Relaxed structures: BaPbF6

Shear strain was applied to BaPbF6 between [1-100] and [0001]. The strain is the decrease of the right angle between them, in hundredths of a radian. Only the atoms relaxed in the strained cells.

BaPbF6 (R-3), +2.25% shear strain between [1-100] and [0001], relaxed in r2SCAN:
{"group": "P-1", "cell": {"a": 4.928, "b": 5.001, "c": 5.001, "alpha": 96.25, "beta": 97.2, "gamma": 97.2}, "sites": [["Ba", "1a", 0, 0, 0], ["F", "2i", 0.1411, 0.2637, 0.5611], ["F", "2i", 0.2644, 0.5625, 0.144], ["F", "2i", 0.4403, 0.8531, 0.7342], ["Pb", "1h", 0.5, 0.5, 0.5]]}

BaPbF6 (R-3), +2.25% shear strain between [1-100] and [0001], relaxed in PBEsol:
{"group": "P-1", "cell": {"a": 4.928, "b": 5.001, "c": 5.001, "alpha": 96.37, "beta": 97.32, "gamma": 97.32}, "sites": [["Ba", "1a", 0, 0, 0], ["F", "2i", 0.1425, 0.2577, 0.5606], ["F", "2i", 0.2581, 0.5619, 0.1455], ["F", "2i", 0.4418, 0.8519, 0.7406], ["Pb", "1h", 0.5, 0.5, 0.5]]}

BaPbF6 (R-3), +4.5% shear strain between [1-100] and [0001], relaxed in r2SCAN:
{"group": "P-1", "cell": {"a": 4.88, "b": 5.026, "c": 5.026, "alpha": 95.63, "beta": 97.52, "gamma": 97.52}, "sites": [["Ba", "1a", 0, 0, 0], ["F", "2i", 0.1379, 0.2629, 0.5611], ["F", "2i", 0.2645, 0.5641, 0.1439], ["F", "2i", 0.4415, 0.8504, 0.7327], ["Pb", "1h", 0.5, 0.5, 0.5]]}

BaPbF6 (R-3), +4.5% shear strain between [1-100] and [0001], relaxed in PBEsol:
{"group": "P-1", "cell": {"a": 4.88, "b": 5.026, "c": 5.026, "alpha": 95.75, "beta": 97.65, "gamma": 97.65}, "sites": [["Ba", "1a", 0, 0, 0], ["F", "2i", 0.1394, 0.2572, 0.561], ["F", "2i", 0.2581, 0.5637, 0.1455], ["F", "2i", 0.4434, 0.8493, 0.7392], ["Pb", "1h", 0.5, 0.5, 0.5]]}

BaPbF6 (R-3), +6.75% shear strain between [1-100] and [0001], relaxed in r2SCAN:
{"group": "P-1", "cell": {"a": 4.831, "b": 5.05, "c": 5.05, "alpha": 95.01, "beta": 97.85, "gamma": 97.85}, "sites": [["Ba", "1a", 0, 0, 0], ["F", "2i", 0.1347, 0.2623, 0.5612], ["F", "2i", 0.2648, 0.5658, 0.1438], ["F", "2i", 0.4425, 0.8478, 0.731], ["Pb", "1h", 0.5, 0.5, 0.5]]}

BaPbF6 (R-3), +6.75% shear strain between [1-100] and [0001], relaxed in PBEsol:
{"group": "P-1", "cell": {"a": 4.831, "b": 5.05, "c": 5.05, "alpha": 95.13, "beta": 97.98, "gamma": 97.98}, "sites": [["Ba", "1a", 0, 0, 0], ["F", "2i", 0.136, 0.257, 0.5613], ["F", "2i", 0.2586, 0.5656, 0.1453], ["F", "2i", 0.4449, 0.8468, 0.7375], ["Pb", "1h", 0.5, 0.5, 0.5]]}
